Relaxed surfaces of SnPCl3O3 (P-1)

Miller indices refer to the conventional cell with roughly a = 5.0 Å, b = 8.7 Å, c = 37.5 Å, alpha = 96.5°, beta = 90.6°, gamma = 90.0°. A slab's termination, or an adsorbate's site, needn't be the most stable one. Unless it was free, the lattice is the bulk crystal's, which may come from another functional.

A (001) slab (24 Cl, 24 O, 8 P and 8 Sn atoms), relaxed in r2SCAN with the first 46 atoms held:
64
Lattice="5.0422 0 0 -0.0004 8.6656 0 0 0 49.3514" pbc="T T F"
Sn 1.026 0.07 12.921
Cl 4.817 2 12.917
Cl 4.816 6.805 12.923
Cl 2.277 0.072 14.854
Cl 2.373 4.402 14.861
Cl 4.876 2.475 16.798
Sn 3.624 4.405 16.794
Cl 4.876 6.335 16.791
Cl 2.269 0.082 18.711
Cl 2.37 4.408 18.725
Sn 1.033 0.069 20.653
Cl 4.825 2 20.692
Cl 4.827 6.802 20.664
Cl 2.294 0.061 22.575
Cl 4.644 1.582 25.094
Cl 2.127 5.888 25.101
P 4.645 1.568 27.094
P 2.126 5.894 27.098
O 3.754 0.41 27.512
O 1.051 1.38 27.513
O 4.082 2.912 27.526
O 1.236 4.739 27.527
O 3.574 5.713 27.523
O 1.562 7.242 27.519
Sn 2.126 0.127 28.703
Sn 4.648 4.46 28.714
O 2.69 1.675 29.892
O 0.679 3.206 29.903
O 3.018 4.178 29.902
O 0.168 6.01 29.901
O 3.199 7.541 29.895
O 0.495 8.514 29.891
P 2.128 3.02 30.324
P 4.647 7.359 30.32
Cl 2.131 3.011 32.322
Cl 4.646 7.367 32.318
Cl 4.655 1.582 34.988
Cl 2.128 5.938 34.984
P 4.654 1.59 36.986
P 2.131 5.929 36.982
O 3.764 0.435 37.415
O 1.06 1.408 37.411
O 4.091 2.939 37.405
O 1.241 4.771 37.404
O 3.58 5.743 37.403
O 1.569 7.274 37.414
Cl 2.371 4.403 7.139
Cl 4.874 2.472 9.05
Sn 3.625 4.403 9.067
Cl 4.873 6.335 9.051
Cl 2.281 0.066 10.99
Cl 2.381 4.403 11.004
Sn 2.134 0.156 38.603
Sn 4.654 4.489 38.592
O 2.696 1.706 39.789
O 0.685 3.237 39.783
O 3.023 4.21 39.779
O 0.176 6.037 39.78
O 3.207 7.568 39.792
O 0.504 8.54 39.791
P 2.133 3.055 40.208
P 4.656 7.382 40.212
Cl 2.131 3.064 42.206
Cl 4.659 7.372 42.21

A (001) slab (24 Cl, 24 O, 8 P and 8 Sn atoms), relaxed in r2SCAN:
64
Lattice="5.0422 0 0 -0.0004 8.6656 0 0 0 49.209" pbc="T T F"
Cl 2.523 1.464 7.115
Cl 0.007 5.775 7.118
P 2.526 1.455 9.113
P 0.006 5.783 9.116
O 1.635 0.298 9.534
O 3.974 1.269 9.533
O 1.964 2.8 9.544
O 4.158 4.628 9.544
O 1.454 5.6 9.54
O 4.485 7.131 9.535
Sn 0.006 0.015 10.722
Sn 2.528 4.349 10.732
O 0.571 1.564 11.91
O 3.602 3.095 11.922
O 0.899 4.066 11.923
O 3.091 5.899 11.917
O 1.079 7.428 11.913
O 3.417 8.403 11.909
P 0.009 2.908 12.342
P 2.527 7.247 12.338
Cl 0.009 2.895 14.341
Cl 2.526 7.252 14.335
Cl 2.358 4.423 16.89
Cl 4.867 2.485 18.774
Sn 3.615 4.415 18.814
Cl 4.864 6.348 18.802
Cl 2.278 0.066 20.742
Cl 2.377 4.401 20.756
Sn 1.024 0.074 22.673
Cl 4.814 2.004 22.661
Cl 4.814 6.81 22.679
Cl 2.275 0.082 24.606
Cl 2.375 4.393 24.603
Cl 4.878 2.47 26.548
Sn 3.626 4.401 26.536
Cl 4.879 6.33 26.531
Cl 2.273 0.073 28.454
Cl 2.372 4.409 28.467
Sn 1.035 0.059 30.395
Cl 4.826 1.99 30.435
Cl 4.829 6.793 30.407
Cl 2.293 0.051 32.319
Cl 4.641 1.58 34.868
Cl 2.124 5.888 34.874
P 4.642 1.566 36.867
P 2.123 5.893 36.871
O 3.751 0.408 37.286
O 1.048 1.379 37.287
O 4.08 2.911 37.299
O 1.233 4.738 37.3
O 3.571 5.712 37.296
O 1.559 7.241 37.292
Sn 2.123 0.126 38.477
Sn 4.645 4.459 38.487
O 2.687 1.674 39.665
O 0.676 3.206 39.676
O 3.015 4.177 39.675
O 0.165 6.009 39.674
O 3.196 7.54 39.669
O 0.492 8.512 39.665
P 2.125 3.019 40.096
P 4.644 7.357 40.093
Cl 2.127 3.011 42.094
Cl 4.643 7.365 42.091
